Relaxed structures from a DFT study of a vacancy of Pb at the head-to-tail 90° domain wall on (101) in tetragonal PbTiO3

They can include metastable forms and reference structures, such as a clean host or a free molecule. Learned potentials proposed many of the starting structures, and made any amorphous part.

The defect with the wall at one place (O156Pb51Ti52, charge -2), relaxed in r2SCAN+rVV10:
259
Lattice="5.7218 7.7498 0 -5.7218 7.7498 0 3.3436 -0.0001 37.0891" pbc="T T T"
O -1.308 1.938 0.426
O -4.183 5.813 0.371
O -1.308 5.813 0.426
O 1.539 5.813 0.371
O -4.183 9.687 0.371
O -1.308 9.688 0.426
O 1.539 9.688 0.371
O -1.308 13.562 0.426
O 0.142 3.875 1.794
O 0.141 7.75 1.794
O 5.863 7.75 1.794
O 0.141 11.625 1.794
Ti -0.056 1.938 2.052
Ti -0.056 5.812 2.052
Ti -0.056 9.687 2.052
Ti -0.056 13.562 2.052
Pb 2.699 3.875 2.187
Pb -3.023 7.75 2.187
Pb 2.699 7.75 2.187
Pb 2.699 11.625 2.187
O 1.489 1.938 3.227
O -1.374 5.812 3.242
O 1.488 5.813 3.227
O 4.348 5.813 3.243
O -1.374 9.688 3.243
O 1.488 9.687 3.227
O 4.348 9.687 3.243
O 1.489 13.562 3.227
O 2.801 3.875 4.645
O -2.921 7.75 4.645
O 2.801 7.75 4.645
O 2.801 11.625 4.645
Ti -3.166 5.813 4.924
Ti 2.555 5.813 4.924
Ti -3.166 9.687 4.924
Ti 2.556 9.688 4.924
Pb -0.423 3.875 5.047
Pb -0.423 7.75 5.047
Pb 5.299 7.75 5.048
Pb -0.423 11.625 5.047
O 1.241 1.938 6.091
O -1.61 5.812 6.089
O 1.241 5.813 6.092
O 4.112 5.813 6.09
O -1.61 9.688 6.089
O 1.241 9.687 6.092
O 4.112 9.688 6.09
O 1.241 13.562 6.091
O -0.31 3.875 7.512
O -0.31 7.75 7.512
O 5.411 7.75 7.513
O -0.31 11.625 7.512
Ti -0.556 1.938 7.796
Ti -0.556 5.812 7.795
Ti -0.556 9.688 7.795
Ti -0.556 13.562 7.796
Pb 2.189 3.875 7.932
Pb -3.533 7.75 7.932
Pb 2.188 7.75 7.932
Pb 2.189 11.625 7.932
O 1.004 1.939 8.952
O -1.873 5.812 8.959
O 1.004 5.814 8.953
O 3.85 5.813 8.962
O -1.873 9.688 8.959
O 1.004 9.686 8.953
O 3.85 9.687 8.962
O 1.004 13.562 8.952
O 2.294 3.877 10.379
O -3.429 7.75 10.379
O 2.296 7.75 10.38
O 2.294 11.624 10.379
Ti 2.059 1.939 10.674
Ti 2.06 5.813 10.673
Ti 2.06 9.687 10.673
Ti 2.059 13.561 10.674
Pb -0.917 3.877 10.815
Pb -0.92 7.75 10.811
Pb 4.804 7.75 10.814
Pb -0.917 11.624 10.815
O 0.729 1.939 11.825
O -2.113 5.812 11.825
O 0.731 5.814 11.827
O 3.608 5.812 11.832
O -2.113 9.689 11.825
O 0.731 9.687 11.827
O 3.608 9.688 11.832
O 0.729 13.562 11.826
O -0.814 3.879 13.249
O -0.82 7.75 13.24
O -0.813 11.622 13.249
O 4.914 7.75 13.252
Ti -1.012 5.816 13.559
Ti 4.713 5.812 13.559
Ti -1.012 9.686 13.559
Ti 4.713 9.689 13.559
Pb 1.743 3.894 13.685
Pb -3.982 7.751 13.67
Pb 1.736 7.751 13.68
Pb 1.743 11.608 13.685
O 0.528 1.948 14.673
O -2.363 5.817 14.715
O 0.518 5.831 14.685
O 3.371 5.814 14.728
O -2.363 9.684 14.715
O 0.518 9.67 14.685
O 3.371 9.687 14.728
O 0.528 13.553 14.673
O 1.881 3.891 16.096
O -3.855 7.751 16.086
O 1.924 7.751 16.096
O 1.88 11.611 16.096
Ti 1.871 1.941 16.387
Ti 1.915 5.83 16.438
Ti 1.915 9.672 16.438
Ti 1.871 13.562 16.387
Pb -0.96 3.883 16.548
Pb -0.96 11.62 16.548
Pb -0.994 7.752 16.552
Pb 4.683 7.752 16.577
O 0.439 1.967 17.545
O -2.424 5.832 17.522
O 3.347 5.781 17.543
O -2.424 9.67 17.523
O 3.348 9.721 17.542
O 0.439 13.535 17.546
O 0.447 5.816 17.572
O 0.447 9.686 17.572
O -0.922 3.899 18.942
O -0.922 11.604 18.942
O -0.943 7.751 18.975
O 4.895 7.751 18.956
Ti -0.646 5.826 19.254
Ti 4.962 5.854 19.254
Pb -3.47 7.752 19.348
Ti 4.962 9.65 19.254
Ti -0.646 9.677 19.254
Pb 2.279 3.886 19.357
Pb 2.278 11.617 19.357
O 0.605 1.939 20.401
O -2.245 5.813 20.408
O -2.245 9.69 20.408
O 0.605 13.564 20.401
O 3.529 5.721 20.469
O 0.608 5.773 20.475
O 0.608 9.73 20.475
O 3.529 9.782 20.469
O 2.121 3.857 21.838
O -3.587 7.751 21.814
O 2.121 11.646 21.838
Ti 2.416 5.862 22.02
O 2.147 7.751 21.955
Ti 2.416 9.64 22.02
Ti 2.413 1.948 22.066
Pb -0.287 7.751 22.142
Ti 2.413 13.555 22.066
Pb -0.327 3.867 22.156
Pb 5.391 7.751 22.172
Pb -0.327 11.636 22.156
O 0.827 1.919 23.26
O -2.026 5.812 23.277
O 0.817 5.788 23.261
O 3.677 5.812 23.279
O -2.026 9.69 23.277
O 0.817 9.715 23.261
O 3.677 9.691 23.279
O 0.827 13.584 23.259
O -0.491 3.866 24.697
O -0.479 7.751 24.68
O 5.223 7.751 24.685
O -0.491 11.636 24.697
Ti -0.205 5.811 24.897
Ti 5.511 5.814 24.914
Ti -0.205 9.69 24.897
Ti 5.511 9.688 24.914
Pb 2.777 3.895 24.991
Pb -2.938 7.751 25.008
Pb 2.772 7.751 24.975
Pb 2.777 11.606 24.991
O 1.079 1.933 26.12
O -1.795 5.816 26.1
O 1.08 5.811 26.114
O 3.928 5.817 26.106
O -1.795 9.686 26.1
O 1.081 9.691 26.114
O 3.928 9.685 26.106
O 1.079 13.569 26.119
O 2.618 3.877 27.53
O -3.103 7.751 27.532
O 2.615 7.751 27.541
O 2.618 11.625 27.53
Ti 2.897 1.941 27.75
Ti 2.894 5.817 27.756
Ti 2.895 9.684 27.756
Ti 2.897 13.56 27.75
Pb 0.16 3.878 27.857
Pb 0.159 7.75 27.854
Pb 5.884 7.75 27.862
Pb 0.161 11.623 27.857
O 1.312 1.939 28.948
O 1.309 5.81 28.946
O 1.309 9.691 28.946
O 1.312 13.562 28.948
O -1.535 5.811 28.959
O 4.185 5.813 28.963
O -1.535 9.69 28.959
O 4.185 9.688 28.963
O 0.009 3.875 30.378
O 0.01 7.75 30.374
O 5.732 7.75 30.378
O 0.009 11.625 30.378
Ti 0.281 5.813 30.61
Ti 6.004 5.812 30.61
Ti 0.281 9.687 30.61
Ti 6.004 9.688 30.61
Pb 3.269 3.876 30.713
Pb -2.454 7.75 30.711
Pb 3.269 7.75 30.714
Pb 3.269 11.625 30.713
O 1.582 1.938 31.806
O -1.298 5.814 31.795
O 1.581 5.813 31.805
O 4.424 5.813 31.797
O -1.298 9.687 31.795
O 1.581 9.687 31.805
O 4.424 9.687 31.797
O 1.582 13.562 31.806
O 3.125 3.875 33.223
O -2.598 7.75 33.222
O 3.124 7.75 33.224
O 3.125 11.625 33.223
Ti 3.376 1.937 33.466
Ti 3.377 5.813 33.466
Ti 3.377 9.688 33.466
Ti 3.376 13.563 33.466
Pb 0.646 3.875 33.57
Pb 0.646 7.75 33.57
Pb 6.368 7.75 33.57
Pb 0.646 11.625 33.57
O 1.808 1.938 34.641
O 1.807 5.812 34.641
O 1.808 9.688 34.641
O 1.808 13.562 34.641
O -1.034 5.813 34.658
O 4.688 5.812 34.659
O -1.034 9.687 34.658
O 4.688 9.688 34.659
O 0.493 3.875 36.051
O 0.493 7.75 36.051
O 6.215 7.75 36.051
O 0.493 11.625 36.051
Ti 0.671 5.812 36.32
Ti 6.392 5.813 36.32
Ti 0.671 9.688 36.32
Ti 6.392 9.687 36.32
Pb 3.649 3.875 36.404
Pb -2.073 7.75 36.404
Pb 3.649 7.75 36.404
Pb 3.649 11.625 36.404

The defect with the wall at one place (O156Pb51Ti52, charge -2), relaxed in r2SCAN+rVV10:
259
Lattice="5.7218 7.7498 0 -5.7218 7.7498 0 2.8701 -0.0001 37.0891" pbc="T T T"
O 1.333 1.938 0.369
O -1.514 5.813 0.424
O 1.333 5.813 0.369
O 4.208 5.813 0.423
O -1.514 9.688 0.424
O 1.333 9.688 0.369
O 4.208 9.688 0.423
O 1.333 13.563 0.369
O -0.063 3.876 1.792
O -0.063 7.75 1.793
O 5.658 7.75 1.792
O -0.063 11.625 1.792
Ti -0.262 1.938 2.049
Ti -0.262 5.813 2.049
Ti -0.262 9.688 2.049
Ti -0.262 13.563 2.049
Pb 2.492 3.876 2.183
Pb -3.23 7.75 2.183
Pb 2.492 7.751 2.183
Pb 2.492 11.625 2.183
O 1.283 1.938 3.225
O -1.579 5.813 3.241
O 1.283 5.813 3.226
O 4.143 5.813 3.24
O -1.579 9.688 3.241
O 1.283 9.688 3.226
O 4.143 9.688 3.24
O 1.283 13.563 3.225
O 2.597 3.876 4.643
O -3.125 7.751 4.643
O 2.597 7.751 4.644
O 2.597 11.626 4.643
Ti -3.37 5.813 4.921
Ti 2.352 5.813 4.921
Ti -3.37 9.688 4.921
Ti 2.352 9.688 4.921
Pb -0.627 3.876 5.043
Pb -0.628 7.751 5.043
Pb 5.095 7.751 5.043
Pb -0.627 11.625 5.043
O 1.038 1.939 6.09
O -1.813 5.813 6.087
O 1.039 5.814 6.091
O 3.91 5.813 6.086
O -1.812 9.688 6.087
O 1.039 9.688 6.091
O 3.91 9.689 6.086
O 1.038 13.563 6.09
O -0.51 3.877 7.51
O -0.511 7.751 7.51
O 5.211 7.751 7.509
O -0.51 11.625 7.51
Ti -0.755 1.939 7.79
Ti -0.757 5.814 7.792
Ti -0.756 9.688 7.792
Ti -0.755 13.563 7.79
Pb 1.99 3.876 7.929
Pb -3.732 7.751 7.93
Pb 1.989 7.751 7.929
Pb 1.99 11.625 7.929
O 0.804 1.939 8.951
O -2.073 5.813 8.956
O 0.802 5.814 8.955
O 3.65 5.814 8.955
O -2.073 9.688 8.956
O 0.802 9.687 8.955
O 3.65 9.688 8.955
O 0.804 13.562 8.951
O 2.102 3.877 10.376
O -3.622 7.751 10.377
O 2.104 7.751 10.377
O 2.101 11.624 10.376
Ti 1.864 1.941 10.669
Ti 1.863 5.814 10.669
Ti 1.863 9.687 10.67
Ti 1.864 13.561 10.669
Pb -1.109 3.88 10.809
Pb -1.113 7.751 10.812
Pb 4.614 7.751 10.8
Pb -1.109 11.622 10.809
O 0.541 1.943 11.824
O -2.302 5.815 11.822
O 0.547 5.816 11.835
O 3.423 5.811 11.817
O -2.302 9.687 11.822
O 0.548 9.686 11.835
O 3.423 9.69 11.817
O 0.541 13.559 11.824
O -1.004 3.882 13.247
O -1.014 7.751 13.249
O 4.728 7.751 13.238
O -1.004 11.62 13.247
Ti 4.494 5.814 13.538
Ti 4.494 9.688 13.538
Ti -1.237 5.815 13.555
Ti -1.237 9.687 13.555
Pb 1.511 3.903 13.707
Pb -4.208 7.751 13.68
Pb 1.51 7.751 13.708
Pb 1.511 11.599 13.707
O 0.319 1.946 14.686
O -2.574 5.81 14.695
O 0.302 5.827 14.725
O 3.167 5.828 14.689
O -2.574 9.693 14.695
O 0.302 9.675 14.725
O 3.167 9.675 14.689
O 0.32 13.556 14.686
O 1.608 3.9 16.129
O -4.107 7.751 16.107
O 1.614 7.751 16.132
O 1.608 11.603 16.129
Ti 1.414 1.946 16.413
Ti 1.414 13.556 16.413
Ti 1.395 5.838 16.489
Ti 1.394 9.664 16.488
Pb -1.565 3.874 16.552
Pb -1.58 7.751 16.568
Pb 4.142 7.75 16.556
Pb -1.565 11.627 16.552
O -2.781 5.809 17.535
O -2.781 9.693 17.536
O 0.081 1.945 17.579
O 0.044 5.802 17.632
O 2.966 5.806 17.559
O 0.044 9.7 17.632
O 2.966 9.697 17.559
O 0.082 13.557 17.578
O 4.316 3.878 18.951
O -1.475 7.751 18.998
O 4.375 7.751 18.965
O 4.315 11.624 18.95
Ti -1.356 5.834 19.267
Ti 4.233 5.832 19.254
Ti -1.356 9.667 19.267
Ti 4.233 9.669 19.254
Pb 1.394 3.847 19.374
Pb 7.104 7.749 19.352
Pb 1.395 11.651 19.374
O 2.851 1.957 20.421
O 5.722 5.805 20.382
O 5.721 9.698 20.382
O 2.851 13.545 20.421
O -0.047 5.742 20.493
O 2.894 5.749 20.482
O -0.047 9.759 20.493
O 2.894 9.752 20.482
O 1.449 3.859 21.83
O 7.184 7.751 21.798
O 1.449 11.642 21.829
O 1.459 7.75 21.942
Ti 1.705 5.861 22.02
Ti 1.705 9.638 22.02
Ti 1.717 1.946 22.053
Pb -1.043 3.874 22.148
Pb -0.987 7.749 22.103
Pb -1.043 11.625 22.148
Ti 1.717 13.554 22.053
Pb 4.685 7.75 22.172
O 3.005 1.939 23.27
O 0.132 5.787 23.261
O 2.979 5.813 23.273
O 5.865 5.836 23.254
O 0.132 9.714 23.261
O 2.979 9.687 23.273
O 5.865 9.665 23.255
O 3.005 13.562 23.269
O 4.541 3.885 24.691
O -1.169 7.75 24.677
O 4.532 7.75 24.674
O 4.541 11.616 24.691
Ti -0.897 5.815 24.893
Ti 4.822 5.811 24.906
Ti -0.897 9.685 24.893
Ti 4.823 9.689 24.907
Pb 2.086 3.895 24.984
Pb -3.628 7.75 24.995
Pb 2.081 7.75 24.97
Pb 2.086 11.605 24.983
O 3.238 1.936 26.095
O 0.389 5.811 26.111
O 3.24 5.818 26.102
O 6.111 5.818 26.114
O 0.389 9.689 26.11
O 3.24 9.683 26.101
O 6.111 9.682 26.114
O 3.238 13.565 26.095
O 1.931 3.876 27.526
O 1.928 7.75 27.538
O 7.653 7.75 27.528
O 1.931 11.624 27.526
Ti 2.211 1.94 27.745
Ti 2.211 13.56 27.745
Ti 2.21 5.816 27.751
Pb -0.525 7.75 27.848
Ti 2.21 9.684 27.751
Pb -0.525 3.879 27.85
Pb 5.199 7.75 27.855
Pb -0.525 11.621 27.85
O 0.624 5.809 28.943
O 6.348 5.812 28.943
O 0.624 9.691 28.943
O 6.348 9.688 28.943
O 3.5 1.94 28.954
O 3.499 5.812 28.959
O 3.499 9.688 28.959
O 3.5 13.561 28.954
O 5.047 3.875 30.375
O -0.674 7.75 30.372
O 5.048 7.75 30.374
O 5.047 11.625 30.375
Ti -0.401 5.813 30.606
Ti 5.322 5.812 30.605
Ti -0.401 9.687 30.606
Ti 5.322 9.688 30.605
Pb 2.587 3.875 30.707
Pb -3.135 7.75 30.706
Pb 2.588 7.75 30.709
Pb 2.587 11.625 30.707
O 3.741 1.937 31.792
O 0.899 5.813 31.802
O 3.742 5.813 31.794
O 6.621 5.813 31.802
O 0.899 9.687 31.802
O 3.742 9.687 31.794
O 6.621 9.688 31.802
O 3.741 13.564 31.792
O 2.443 3.875 33.221
O 2.443 7.75 33.223
O 8.164 7.75 33.221
O 2.443 11.625 33.221
Ti 2.696 1.938 33.462
Ti 2.697 5.813 33.463
Ti 2.697 9.688 33.463
Ti 2.696 13.563 33.462
Pb -0.033 3.875 33.566
Pb -0.033 7.75 33.566
Pb 5.688 7.75 33.565
Pb -0.033 11.625 33.566
O 1.127 5.812 34.639
O 6.849 5.813 34.639
O 1.127 9.688 34.639
O 6.849 9.688 34.639
O 4.007 1.938 34.656
O 4.008 5.813 34.657
O 4.008 9.688 34.657
O 4.008 13.563 34.656
O 5.535 3.875 36.05
O -0.187 7.75 36.05
O 5.535 7.75 36.05
O 5.535 11.625 36.05
Ti -0.008 5.813 36.317
Ti 5.713 5.813 36.317
Ti -0.009 9.688 36.317
Ti 5.713 9.688 36.317
Pb 2.97 3.875 36.4
Pb -2.752 7.75 36.4
Pb 2.97 7.75 36.4
Pb 2.97 11.626 36.4

The defect with the wall at one place (O156Pb51Ti52, charge -2), relaxed in r2SCAN+rVV10 with forces of up to 0.13 eV/Å left:
259
Lattice="5.7218 7.7498 0 -5.7218 7.7498 0 2.6089 -0.0001 37.0891" pbc="T T T"
O 1.324 1.938 0.367
O -1.523 5.813 0.422
O 1.325 5.813 0.367
O 4.199 5.813 0.422
O -1.523 9.688 0.422
O 1.325 9.688 0.367
O 4.199 9.688 0.422
O 1.324 13.563 0.367
O -0.071 3.875 1.791
O -0.071 7.75 1.791
O 5.651 7.75 1.791
O -0.071 11.625 1.791
Ti -0.27 1.938 2.046
Ti -0.27 5.813 2.047
Ti -0.271 9.688 2.047
Ti -0.271 13.562 2.046
Pb 2.482 3.875 2.18
Pb -3.24 7.75 2.18
Pb 2.482 7.75 2.18
Pb 2.482 11.625 2.18
O 1.276 1.938 3.224
O -1.585 5.813 3.24
O 1.276 5.813 3.224
O 4.136 5.813 3.239
O -1.585 9.688 3.24
O 1.276 9.688 3.224
O 4.136 9.688 3.239
O 1.276 13.563 3.224
O 2.592 3.875 4.642
O -3.13 7.75 4.642
O 2.592 7.75 4.642
O 2.592 11.625 4.642
Ti -3.375 5.813 4.919
Ti 2.347 5.813 4.918
Ti -3.375 9.688 4.918
Ti 2.347 9.688 4.918
Pb -0.633 3.876 5.04
Pb -0.633 7.75 5.041
Pb 5.09 7.75 5.04
Pb -0.633 11.624 5.04
O 1.034 1.938 6.09
O -1.817 5.813 6.086
O 1.035 5.813 6.09
O 3.906 5.812 6.085
O -1.817 9.687 6.086
O 1.035 9.687 6.09
O 3.906 9.688 6.085
O 1.034 13.562 6.09
O -0.512 3.876 7.508
O -0.512 7.75 7.509
O 5.21 7.75 7.508
O -0.512 11.624 7.508
Ti -0.756 1.938 7.787
Ti -0.758 5.813 7.789
Ti -0.758 9.687 7.789
Ti -0.756 13.562 7.787
Pb 1.989 3.876 7.926
Pb -3.733 7.75 7.927
Pb 1.988 7.75 7.926
Pb 1.989 11.624 7.926
O 0.804 1.938 8.95
O 0.804 13.562 8.95
O -2.073 5.813 8.956
O 0.802 5.813 8.954
O 3.65 5.813 8.953
O -2.073 9.688 8.956
O 0.802 9.687 8.954
O 3.65 9.688 8.953
O 2.104 3.877 10.374
O -3.62 7.75 10.376
O 2.106 7.75 10.374
O 2.104 11.624 10.374
Ti 1.866 1.94 10.665
Ti 1.866 5.814 10.666
Ti 1.866 9.686 10.666
Ti 1.866 13.56 10.665
Pb -1.106 3.879 10.806
Pb -1.11 7.75 10.811
Pb 4.617 7.75 10.796
Pb -1.106 11.622 10.806
O 0.545 1.943 11.821
O -2.3 5.813 11.822
O 0.551 5.817 11.833
O 3.427 5.811 11.814
O -2.3 9.687 11.822
O 0.551 9.684 11.833
O 3.427 9.689 11.814
O 0.545 13.557 11.821
O -0.998 3.88 13.245
O -1.011 7.75 13.249
O 4.737 7.75 13.232
O -0.998 11.62 13.245
Ti 4.5 5.815 13.532
Ti 4.5 9.686 13.532
Ti -1.237 5.813 13.551
Ti -1.237 9.688 13.551
Pb 1.515 3.901 13.705
Pb -4.199 7.75 13.679
Pb 1.515 7.75 13.706
Pb 1.515 11.6 13.705
O 0.329 1.941 14.683
O -2.567 5.803 14.697
O 0.305 5.823 14.721
O 3.176 5.832 14.684
O -2.567 9.697 14.697
O 0.305 9.678 14.721
O 3.176 9.668 14.684
O 0.329 13.559 14.683
O 1.607 3.897 16.13
O -4.092 7.751 16.109
O 1.599 7.751 16.132
O 1.608 11.604 16.13
Ti 1.403 1.942 16.409
Ti 1.403 13.56 16.409
Ti 1.35 5.835 16.481
Ti 1.35 9.666 16.482
Pb -1.604 3.872 16.561
Pb -1.585 7.751 16.597
Pb 4.109 7.751 16.553
Pb -1.604 11.629 16.561
O 0.078 1.93 17.566
O -2.781 5.798 17.551
O 0.022 5.789 17.621
O 2.94 5.816 17.57
O -2.781 9.703 17.551
O 0.022 9.712 17.62
O 2.94 9.685 17.57
O 0.078 13.572 17.566
O -1.46 3.855 18.968
O -1.552 7.751 19.017
O 4.288 7.751 18.98
O -1.46 11.647 18.968
Ti -1.578 5.848 19.301
Ti 4.024 5.828 19.279
Ti -1.578 9.653 19.301
Ti 4.024 9.673 19.279
Pb 1.067 3.866 19.363
Pb 6.81 7.751 19.353
Pb 1.067 11.637 19.363
O 5.587 5.815 20.396
O 5.587 9.687 20.396
O 2.729 1.951 20.462
O -0.191 5.72 20.503
O 2.734 5.779 20.507
O 2.734 9.724 20.507
O -0.191 9.783 20.503
O 2.729 13.551 20.462
O 1.266 3.857 21.843
O 6.989 7.751 21.816
O 1.266 11.645 21.843
O 1.237 7.751 21.946
Ti 1.43 5.861 22.016
Ti 1.43 9.641 22.016
Ti 1.445 1.949 22.059
Pb -1.284 7.751 22.121
Ti 1.445 13.553 22.059
Pb 4.375 3.859 22.16
Pb 4.388 7.751 22.189
Pb 4.375 11.644 22.16
O 2.766 1.939 23.275
O -0.108 5.786 23.267
O 2.737 5.817 23.271
O 5.627 5.834 23.263
O -0.108 9.716 23.267
O 2.737 9.685 23.271
O 5.627 9.668 23.263
O 2.766 13.563 23.275
O 4.283 3.885 24.684
O -1.423 7.751 24.671
O 4.276 7.751 24.668
O 4.283 11.617 24.684
Ti -1.17 5.816 24.895
Ti 4.55 5.81 24.905
Ti -1.17 9.686 24.895
Ti 4.55 9.692 24.905
Pb 1.808 3.899 24.971
Pb -3.905 7.751 24.984
Pb 1.806 7.751 24.957
Pb 1.808 11.603 24.971
O 2.976 1.935 26.095
O 0.122 5.81 26.109
O 2.977 5.818 26.1
O 5.843 5.818 26.111
O 0.122 9.691 26.109
O 2.977 9.684 26.1
O 5.843 9.683 26.111
O 2.976 13.567 26.095
O 1.662 3.877 27.522
O 1.658 7.751 27.535
O 7.383 7.751 27.525
O 1.662 11.625 27.522
Ti 1.94 1.941 27.742
Ti 1.939 5.817 27.747
Ti 1.939 9.685 27.747
Ti 1.94 13.56 27.742
Pb -0.795 3.879 27.848
Pb -0.796 7.751 27.846
Pb -0.795 11.623 27.847
Pb 4.928 7.751 27.851
O 0.355 5.81 28.941
O 6.078 5.812 28.941
O 0.355 9.692 28.941
O 6.078 9.689 28.941
O 3.229 1.94 28.952
O 3.228 5.813 28.956
O 3.228 9.688 28.956
O 3.229 13.562 28.952
O 4.776 3.876 30.373
O -0.945 7.751 30.369
O 4.777 7.751 30.372
O 4.776 11.625 30.373
Ti -0.672 5.813 30.603
Ti 5.051 5.812 30.603
Ti -0.672 9.688 30.603
Ti 5.051 9.689 30.603
Pb 2.316 3.876 30.702
Pb -3.406 7.75 30.701
Pb 2.317 7.75 30.704
Pb 2.316 11.625 30.703
O 3.47 1.937 31.79
O 0.627 5.813 31.8
O 3.47 5.814 31.791
O 6.35 5.813 31.8
O 0.627 9.688 31.8
O 3.47 9.687 31.791
O 6.35 9.688 31.8
O 3.47 13.564 31.79
O 2.171 3.875 33.218
O 2.171 7.75 33.22
O 7.892 7.75 33.218
O 2.171 11.625 33.219
Ti 2.425 1.938 33.459
Ti 2.426 5.813 33.459
Ti 2.426 9.688 33.459
Ti 2.425 13.563 33.459
Pb -0.305 3.875 33.562
Pb -0.305 7.75 33.563
Pb 5.417 7.75 33.562
Pb -0.305 11.625 33.562
O 0.856 5.812 34.637
O 6.577 5.813 34.637
O 0.856 9.688 34.637
O 6.577 9.688 34.637
O 3.736 1.938 34.653
O 3.736 5.813 34.654
O 3.736 9.688 34.654
O 3.736 13.563 34.653
O 5.264 3.875 36.048
O -0.458 7.75 36.048
O 5.264 7.75 36.048
O 5.264 11.625 36.048
Ti -0.279 5.813 36.315
Ti 5.443 5.813 36.315
Ti -0.279 9.688 36.315
Ti 5.443 9.688 36.315
Pb 2.699 3.875 36.396
Pb -3.023 7.75 36.396
Pb 2.699 7.75 36.396
Pb 2.699 11.625 36.396
